Relaxed structures: Fm-3m TiN(100) on P21/m HfTe3(001)

8 cells of TiN(100) on 3 of HfTe3(001), with [011] along [100]; the film is strained by −1.4% and −1.5% in the plane and +0.7% along its normal. The learned potential PET-MAD placed the film on the substrate, for up to three pairs of terminations. DFT then relaxed up to 6 Å on each side of the interface, with the rest of the substrate held and the rest of the film rigid, and the same atoms of each slab alone.

The interface (12 Hf, 48 N, 36 Te and 48 Ti atoms), relaxed in r2SCAN+rVV10:
144
Lattice="0 5.9016 0 -11.7908 0 0 0 0 44.8" pbc="T T F"
Te -10.805 0.894 7.225
Te -6.874 0.894 7.225
Te -2.944 0.894 7.225
Te -10.809 3.73 7.256
Te -6.878 3.73 7.256
Te -2.948 3.73 7.256
Hf -8.841 2.304 8.906
Hf -4.911 2.304 8.906
Hf -0.981 2.304 8.906
Te -8.842 5.257 10.064
Te -4.912 5.257 10.064
Te -0.982 5.257 10.064
Te -10.808 2.299 11.094
Te -6.878 2.299 11.094
Te -2.948 2.299 11.094
Hf -10.808 5.257 12.243
Hf -6.878 5.257 12.243
Hf -2.948 5.257 12.243
Te -8.843 0.747 13.942
Te -4.913 0.747 13.942
Te -0.983 0.747 13.942
Te -8.843 3.837 13.888
Te -4.913 3.837 13.888
Te -0.983 3.837 13.888
Te -10.808 2.324 17.282
Te -6.878 2.324 17.282
Te -2.948 2.324 17.282
Te -10.808 5.136 17.337
Te -6.878 5.136 17.337
Te -2.948 5.136 17.337
Hf -8.843 3.716 18.982
Hf -4.913 3.716 18.982
Hf -0.983 3.716 18.982
Te -4.913 0.767 20.133
Te -8.869 0.767 20.173
Te -0.956 0.767 20.173
Te -6.875 3.714 21.124
Te -2.95 3.714 21.123
Te -10.808 3.714 21.18
Hf -6.87 0.766 22.286
Hf -2.956 0.766 22.285
Hf -10.808 0.766 22.384
Te -4.912 2.238 23.92
Te -4.912 5.194 23.919
Te -8.768 2.24 23.973
Te -1.057 2.24 23.973
Te -8.768 5.191 23.973
Te -1.057 5.191 23.972
N -6.399 0.763 26.843
N -3.417 0.764 26.843
N -6.397 3.714 26.829
N -3.419 3.714 26.829
N -9.35 0.764 26.927
N -0.466 0.764 26.927
Ti -7.881 2.236 26.902
Ti -4.908 2.237 26.861
Ti -1.935 2.236 26.901
N -9.349 3.714 26.917
N -0.467 3.714 26.916
Ti -7.881 5.192 26.902
Ti -4.908 5.192 26.861
Ti -1.935 5.192 26.901
Ti -10.803 2.237 26.984
Ti -10.803 5.192 26.984
N -4.908 2.238 28.94
N -4.908 5.19 28.94
Ti -9.318 0.763 29.018
Ti -6.378 0.763 28.97
Ti -3.438 0.763 28.97
Ti -0.498 0.764 29.018
N -10.803 2.24 28.981
N -7.848 2.239 28.956
N -1.968 2.239 28.956
Ti -9.316 3.714 29.018
Ti -6.376 3.714 28.97
Ti -3.439 3.714 28.97
Ti -0.5 3.714 29.018
N -10.803 5.189 28.981
N -7.848 5.19 28.956
N -1.968 5.19 28.956
N -9.326 0.763 31.14
N -6.378 0.763 31.119
N -3.437 0.763 31.119
N -0.489 0.763 31.139
Ti -10.803 2.24 31.085
Ti -7.851 2.24 31.074
Ti -4.908 2.241 31.063
Ti -1.964 2.24 31.074
N -9.327 3.714 31.14
N -6.379 3.714 31.119
N -3.436 3.714 31.119
N -0.488 3.714 31.14
Ti -10.803 5.189 31.085
Ti -7.851 5.188 31.074
Ti -4.908 5.188 31.063
Ti -1.964 5.188 31.074
Ti -9.329 0.764 33.249
Ti -6.381 0.764 33.249
Ti -3.434 0.764 33.249
Ti -0.486 0.764 33.249
N -10.802 2.238 33.216
N -7.854 2.238 33.216
N -4.906 2.238 33.216
N -1.959 2.238 33.216
Ti -9.329 3.715 33.249
Ti -6.381 3.715 33.249
Ti -3.434 3.715 33.249
Ti -0.486 3.715 33.249
N -10.802 5.189 33.216
N -7.854 5.189 33.216
N -4.906 5.189 33.216
N -1.959 5.189 33.216
Ti -10.805 2.237 35.334
Ti -7.857 2.237 35.334
Ti -4.91 2.237 35.334
Ti -1.962 2.237 35.334
Ti -10.805 5.188 35.334
Ti -7.857 5.188 35.334
Ti -4.91 5.188 35.334
Ti -1.962 5.188 35.334
N -9.329 0.762 35.357
N -6.381 0.762 35.357
N -3.434 0.762 35.357
N -0.486 0.762 35.357
N -9.329 3.713 35.357
N -6.381 3.713 35.357
N -3.434 3.713 35.357
N -0.486 3.713 35.357
Ti -9.329 0.762 37.352
Ti -6.381 0.762 37.352
Ti -3.433 0.762 37.352
Ti -0.486 0.762 37.352
Ti -9.329 3.712 37.352
Ti -6.381 3.712 37.352
Ti -3.433 3.712 37.352
Ti -0.486 3.712 37.352
N -10.802 2.239 37.552
N -7.854 2.239 37.552
N -4.907 2.239 37.552
N -1.959 2.239 37.552
N -10.802 5.19 37.552
N -7.854 5.19 37.552
N -4.907 5.19 37.552
N -1.959 5.19 37.552

The strained slab of Fm-3m TiN(100) alone (48 N and 48 Ti atoms), relaxed in r2SCAN+rVV10:
96
Lattice="0 5.9016 0 -11.7908 0 0 0 0 24" pbc="T T F"
N -9.328 0.763 6.637
N -6.38 0.763 6.637
N -3.432 0.763 6.637
N -0.485 0.763 6.637
N -9.328 3.714 6.637
N -6.38 3.714 6.637
N -3.432 3.714 6.637
N -0.485 3.714 6.637
Ti -10.802 2.238 6.821
Ti -7.854 2.238 6.821
Ti -4.906 2.238 6.821
Ti -1.959 2.238 6.821
Ti -10.802 5.189 6.821
Ti -7.854 5.189 6.821
Ti -4.906 5.189 6.821
Ti -1.959 5.189 6.821
Ti -9.328 0.763 8.844
Ti -6.38 0.763 8.844
Ti -3.432 0.763 8.844
Ti -0.485 0.763 8.844
N -10.802 2.239 8.803
N -7.854 2.239 8.803
N -4.906 2.239 8.803
N -1.958 2.239 8.803
Ti -9.328 3.714 8.844
Ti -6.38 3.714 8.844
Ti -3.432 3.714 8.844
Ti -0.485 3.714 8.844
N -10.802 5.189 8.803
N -7.854 5.189 8.803
N -4.906 5.189 8.803
N -1.958 5.189 8.803
Ti -10.801 2.239 10.9
Ti -7.854 2.238 10.9
Ti -4.906 2.239 10.9
Ti -1.958 2.239 10.9
Ti -10.801 5.189 10.9
Ti -7.853 5.189 10.9
Ti -4.906 5.189 10.9
Ti -1.958 5.189 10.9
N -9.328 0.763 10.967
N -6.38 0.763 10.967
N -3.432 0.763 10.967
N -0.484 0.763 10.967
N -9.327 3.714 10.967
N -6.38 3.714 10.967
N -3.432 3.714 10.967
N -0.484 3.714 10.967
N -10.801 2.238 13.049
N -7.853 2.238 13.049
N -4.905 2.238 13.049
N -1.958 2.238 13.049
N -10.801 5.189 13.049
N -7.853 5.189 13.049
N -4.905 5.189 13.049
N -1.958 5.189 13.049
Ti -9.328 0.764 13.082
Ti -6.38 0.764 13.082
Ti -3.433 0.764 13.082
Ti -0.485 0.764 13.082
Ti -9.328 3.715 13.082
Ti -6.38 3.715 13.082
Ti -3.433 3.715 13.082
Ti -0.485 3.715 13.082
N -9.328 0.762 15.19
N -6.38 0.762 15.19
N -3.433 0.762 15.19
N -0.485 0.762 15.19
Ti -10.804 2.237 15.168
Ti -7.856 2.237 15.168
Ti -4.908 2.237 15.168
Ti -1.961 2.237 15.168
N -9.328 3.713 15.19
N -6.38 3.713 15.19
N -3.433 3.713 15.19
N -0.485 3.713 15.19
Ti -10.804 5.188 15.168
Ti -7.856 5.188 15.168
Ti -4.908 5.188 15.168
Ti -1.961 5.188 15.168
Ti -9.328 0.761 17.186
Ti -6.38 0.761 17.186
Ti -3.432 0.761 17.186
Ti -0.485 0.761 17.186
Ti -9.328 3.712 17.186
Ti -6.38 3.712 17.186
Ti -3.432 3.712 17.186
Ti -0.485 3.712 17.186
N -10.801 2.239 17.385
N -7.853 2.239 17.385
N -4.906 2.239 17.385
N -1.958 2.239 17.385
N -10.801 5.189 17.385
N -7.853 5.189 17.385
N -4.906 5.189 17.385
N -1.958 5.189 17.385
